Relaxed point defects in RbGeI3 (Pna21)

Each is one defect in a periodic cell, named by the atoms that it adds and removes. Nearby atoms may have rearranged, and its site needn't be the most stable one. Unless it was free, the lattice is the bulk crystal's, which may come from another functional.

One interstitial H atom (Ge12HI36Rb12, charge +1), loosely relaxed in r2SCAN+rVV10:
61
Lattice="-8.6495 7.9408 0 0 0 11.8348 8.6495 15.8816 0" pbc="T T T"
Ge 0.215 3.827 0.217
Ge 0.485 11.764 0.238
Ge -4.191 15.917 0.231
Ge 0.025 19.52 0.187
Ge -4.373 7.759 0.284
Ge 4.672 16.086 0.254
I 2.668 5.419 0.435
I -1.822 6.59 0.391
I -1.791 14.273 0.388
I 6.896 14.461 0.415
I 2.717 13.334 0.451
I 2.658 21.352 0.47
I 0.05 3.362 2.911
Rb 0.756 7.594 2.946
I -4.403 8.511 2.928
I 4.358 8.537 2.901
I 0.09 11.265 2.907
I 4.4 16.573 2.938
I 0.006 19.174 2.9
Rb -3.536 4.33 2.991
Rb -7.976 7.626 2.971
Rb 5.101 12.211 3.023
Rb 0.806 15.538 2.958
Rb -3.587 12.175 3.088
I 2.629 5.465 5.523
I -1.658 6.476 5.491
I 2.681 13.417 5.517
I -1.619 14.39 5.481
I 6.977 14.393 5.532
I 2.643 21.338 5.511
Ge -0.332 4.142 6.142
Ge -4.677 7.787 6.127
Ge -0.263 12.075 6.143
Ge 4.023 7.77 6.151
Ge 4.022 15.759 6.154
Ge -0.314 20.008 6.158
I -2.615 2.548 6.33
I -6.969 9.349 6.326
I 1.774 9.391 6.343
I -2.566 10.475 6.344
I 1.729 17.34 6.304
I -2.59 18.388 6.319
I -0.091 4.64 8.843
Rb -0.746 8.262 8.785
Rb -5.183 11.543 8.787
Rb 3.637 11.65 8.833
I 0.016 12.564 8.842
I -4.346 15.179 8.842
Rb -0.768 16.176 8.773
Rb 7.816 16.203 8.828
I -0.059 20.51 8.849
I -4.364 7.349 8.857
I 4.207 15.316 8.869
Rb 3.541 19.544 8.854
I -2.629 2.55 11.432
I -7.089 9.44 11.388
I 1.735 9.386 11.376
I -2.693 10.58 11.385
I 1.551 17.335 11.417
I -2.604 18.296 11.427
H -2.453 12.261 11.679

One interstitial H atom (Ge12HI36Rb12, charge -1), relaxed in r2SCAN+rVV10:
61
Lattice="-8.6495 7.9408 0 0 0 11.8348 8.6495 15.8816 0" pbc="T T T"
Ge 0.223 3.82 0.149
Ge 0.103 11.755 0.137
I -5.651 5.54 0.216
Ge -4.108 7.974 0.186
Ge -4.071 16.131 0.214
Ge 4.275 16.054 0.151
I 2.525 5.417 0.341
I -1.697 6.577 0.401
I 2.596 13.353 0.35
I -1.742 14.576 0.455
I 7.049 14.332 0.555
Ge 0.339 20.307 1.143
H 0.753 21.188 2.422
I 0.03 3.492 2.903
Rb -3.557 4.263 2.893
Rb 0.748 7.632 2.935
I -4.348 8.611 2.868
I 4.246 8.644 2.932
I -0.017 11.288 2.881
Rb -3.597 12.283 2.865
Rb 4.955 12.306 2.9
Rb 0.883 15.343 2.91
I 4.35 16.499 2.923
Rb -7.997 7.909 3.021
I -0.585 18.551 3.185
I -1.648 14.466 5.432
I 2.617 21.322 5.409
I 2.667 5.466 5.485
I -1.686 6.465 5.467
I 2.677 13.339 5.537
I 7.001 14.291 5.478
Ge -4.678 7.763 6.039
Ge -0.305 4.144 6.119
Ge -0.362 12.135 6.116
Ge 4.048 15.673 6.138
Ge 4.021 7.813 6.158
Ge -0.353 19.86 6.157
I -2.553 2.491 6.314
I -2.653 10.532 6.308
I 1.685 9.35 6.391
I -6.969 9.367 6.359
I 1.762 17.231 6.41
I -2.7 18.404 6.592
I -4.396 7.305 8.742
I -0.059 4.687 8.816
Rb -0.873 8.309 8.837
I -0.109 12.714 8.804
I 4.358 15.139 8.834
I -4.326 15.182 8.837
Rb 3.587 19.504 8.842
Rb -5.125 11.562 8.88
Rb 3.421 11.591 8.927
Rb 7.898 16.014 8.891
I 0.014 20.37 8.893
Rb -0.695 16.387 9.065
I -7.053 9.424 11.389
I 1.518 9.444 11.353
I -2.597 10.553 11.373
I 5.998 18.275 11.371
I -2.769 18.422 11.412
I 1.923 17.41 11.547

One interstitial H atom (Ge12HI36Rb12, atomic moments summing to 0.7 μB), loosely relaxed in r2SCAN+rVV10:
61
Lattice="-8.6495 7.9408 0 0 0 11.8348 8.6495 15.8816 0" pbc="T T T"
Ge 0.274 3.863 0.121
Ge 4.227 16.087 0.093
I -5.824 5.464 0.239
Ge -4.071 8.11 0.211
Ge 0.166 11.74 0.16
Ge -4.068 16.127 0.189
I 2.55 5.424 0.291
I 2.56 13.265 0.305
I -1.763 6.569 0.403
I -1.759 14.548 0.414
I 7.23 14.182 0.616
Ge 0.533 20.539 1.512
H 0.885 21.356 2.781
I 0.064 3.668 2.891
Rb -3.544 4.247 2.904
Rb 0.737 7.624 2.925
I 4.27 8.604 2.919
I -4.353 8.651 2.887
I -0.01 11.293 2.893
Rb 4.918 12.24 2.923
Rb -3.594 12.326 2.891
Rb 0.855 15.242 2.909
I 4.333 16.441 2.873
I -0.488 18.536 3.025
Rb -8.048 8.123 3.135
I 7.01 14.281 5.433
I 2.627 21.327 5.423
I 2.661 5.479 5.499
I -1.693 6.463 5.476
I -1.66 14.457 5.466
I 2.665 13.325 5.552
Ge -0.3 4.149 6.103
Ge -4.638 7.75 6.092
Ge 3.997 7.828 6.143
Ge -0.38 12.106 6.135
Ge 4.035 15.66 6.118
I -2.538 2.456 6.21
Ge -0.308 19.902 6.181
I 1.654 9.353 6.338
I -2.666 10.508 6.311
I -6.907 9.405 6.393
I 1.746 17.213 6.371
I -2.659 18.405 6.468
I -0.136 4.613 8.819
I -4.41 7.229 8.779
Rb -0.866 8.273 8.81
Rb -5.143 11.62 8.844
I -0.163 12.653 8.826
I 4.388 15.121 8.811
I -4.382 15.247 8.834
Rb 7.906 16.106 8.811
Rb 3.603 19.434 8.777
Rb 3.405 11.542 8.865
I 0.015 20.398 8.871
Rb -0.758 16.328 8.985
I -7.061 9.43 11.416
I 1.517 9.416 11.36
I -2.718 10.488 11.374
I 5.956 18.237 11.387
I -2.768 18.424 11.376
I 1.879 17.358 11.496
